Relaxed crystal structures

BaMn(SO4)2 (P321), relaxed in r2SCAN:
{"group": "P321", "cell": {"a": 5.108, "c": 7.633}, "sites": [["Ba", "1a", 0, 0, 0], ["Mn", "1b", 0, 0, 0.5], ["S", "2d", "1/3", "2/3", 0.2526], ["O", "2d", "1/3", "2/3", 0.0583], ["O", "6g", 0.114, 0.7554, 0.3136]]}

TlIn(SeO4)2 (P321), relaxed in r2SCAN:
{"group": "P321", "cell": {"a": 5.069, "c": 8.781}, "sites": [["Tl", "1a", 0, 0, 0], ["In", "1b", 0, 0, 0.5], ["Se", "2d", "1/3", "2/3", 0.2776], ["O", "2d", "1/3", "2/3", 0.0932], ["O", "6g", 0.0441, 0.7004, 0.3407]]}

BaZr(AsO4)2 (P-3m1), relaxed in r2SCAN:
{"group": "P-3m1", "cell": {"a": 5.505, "c": 7.478}, "sites": [["Ba", "1a", 0, 0, 0], ["Zr", "1b", 0, 0, 0.5], ["As", "2d", "1/3", "2/3", 0.2447], ["O", "2d", "1/3", "2/3", 0.0239], ["O", "6i", 0.1677, 0.8323, 0.3249]]}

BaSn(AsO4)2 (P321), relaxed in r2SCAN:
{"group": "P321", "cell": {"a": 5.196, "c": 7.841}, "sites": [["Ba", "1a", 0, 0, 0], ["Sn", "1b", 0, 0, 0.5], ["As", "2d", "1/3", "2/3", 0.2613], ["O", "2d", "1/3", "2/3", 0.0503], ["O", "6g", 0.0693, 0.7435, 0.3285]]}

BaCd(SO4)2 (P321), relaxed in r2SCAN:
{"group": "P321", "cell": {"a": 5.068, "c": 7.892}, "sites": [["Ba", "1a", 0, 0, 0], ["Cd", "1b", 0, 0, 0.5], ["S", "2d", "1/3", "2/3", 0.2458], ["O", "2d", "1/3", "2/3", 0.0579], ["O", "6g", 0.089, 0.7239, 0.3043]]}

BaCa(SO4)2 (P321), relaxed in r2SCAN:
{"group": "P321", "cell": {"a": 5.29, "c": 7.793}, "sites": [["Ba", "1a", 0, 0, 0], ["Ca", "1b", 0, 0, 0.5], ["S", "2d", "1/3", "2/3", 0.2342], ["O", "2d", "1/3", "2/3", 0.0447], ["O", "6g", 0.1445, 0.7795, 0.2966]]}

BaMn(SeO4)2 (P321), relaxed in r2SCAN:
{"group": "P321", "cell": {"a": 5.362, "c": 7.638}, "sites": [["Ba", "1a", 0, 0, 0], ["Mn", "1b", 0, 0, 0.5], ["Se", "2d", "1/3", "2/3", 0.2484], ["O", "2d", "1/3", "2/3", 0.0329], ["O", "6g", 0.1053, 0.7688, 0.3136]]}

BaCd(SeO4)2 (P321), relaxed in r2SCAN:
{"group": "P321", "cell": {"a": 5.288, "c": 7.968}, "sites": [["Ba", "1a", 0, 0, 0], ["Cd", "1b", 0, 0, 0.5], ["Se", "2d", "1/3", "2/3", 0.2425], ["O", "2d", "1/3", "2/3", 0.036], ["O", "6g", 0.0732, 0.731, 0.3037]]}

TlSc(SeO4)2 (P-3m1), relaxed in r2SCAN:
{"group": "P-3m1", "cell": {"a": 5.507, "c": 7.869}, "sites": [["Tl", "1a", 0, 0, 0], ["Sc", "1b", 0, 0, 0.5], ["Se", "2d", "1/3", "2/3", 0.2656], ["O", "2d", "1/3", "2/3", 0.0608], ["O", "6i", 0.1717, 0.8283, 0.3384]]}

TlLu(SeO4)2 (P-3m1), relaxed in r2SCAN:
{"group": "P-3m1", "cell": {"a": 5.619, "c": 7.905}, "sites": [["Tl", "1a", 0, 0, 0], ["Lu", "1b", 0, 0, 0.5], ["Se", "2d", "1/3", "2/3", 0.2547], ["O", "2d", "1/3", "2/3", 0.0508], ["O", "6i", 0.1752, 0.8248, 0.329]]}

PbCd(SeO4)2 (P321), relaxed in r2SCAN:
{"group": "P321", "cell": {"a": 5.373, "c": 7.523}, "sites": [["Pb", "1a", 0, 0, 0], ["Cd", "1b", 0, 0, 0.5], ["Se", "2d", "1/3", "2/3", 0.2216], ["O", "2d", "1/3", "2/3", 0.0042], ["O", "6g", 0.0997, 0.7601, 0.2899]]}

SrCd(SeO4)2 (P321), relaxed in r2SCAN:
{"group": "P321", "cell": {"a": 5.425, "c": 7.438}, "sites": [["Sr", "1a", 0, 0, 0], ["Cd", "1b", 0, 0, 0.5], ["Se", "2d", "1/3", "2/3", 0.2174], ["O", "2d", "1/3", "2/3", -0.0024], ["O", "6g", 0.1216, 0.7838, 0.2857]]}

TlFe(SeO4)2 (P321), relaxed in r2SCAN:
{"group": "P321", "cell": {"a": 5.067, "c": 8.512}, "sites": [["Tl", "1a", 0, 0, 0], ["Fe", "1b", 0, 0, 0.5], ["Se", "2d", "1/3", "2/3", 0.2841], ["O", "2d", "1/3", "2/3", 0.0938], ["O", "6g", 0.0628, 0.7321, 0.3475]]}

TlFe(SeO4)2 (P-3m1), relaxed in r2SCAN:
{"group": "P-3m1", "cell": {"a": 5.394, "c": 7.854}, "sites": [["Tl", "1a", 0, 0, 0], ["Fe", "1b", 0, 0, 0.5], ["Se", "2d", "1/3", "2/3", 0.275], ["O", "2d", "1/3", "2/3", 0.0695], ["O", "6i", 0.1668, 0.8332, 0.3444]]}

BaPb(AsO4)2 (P321), relaxed in r2SCAN:
{"group": "P321", "cell": {"a": 5.119, "c": 8.129}, "sites": [["Ba", "1a", 0, 0, 0], ["Pb", "1b", 0, 0, 0.5], ["As", "2d", "1/3", "2/3", 0.2585], ["O", "2d", "1/3", "2/3", 0.0544], ["O", "6g", 0.0389, 0.7069, 0.3221]]}
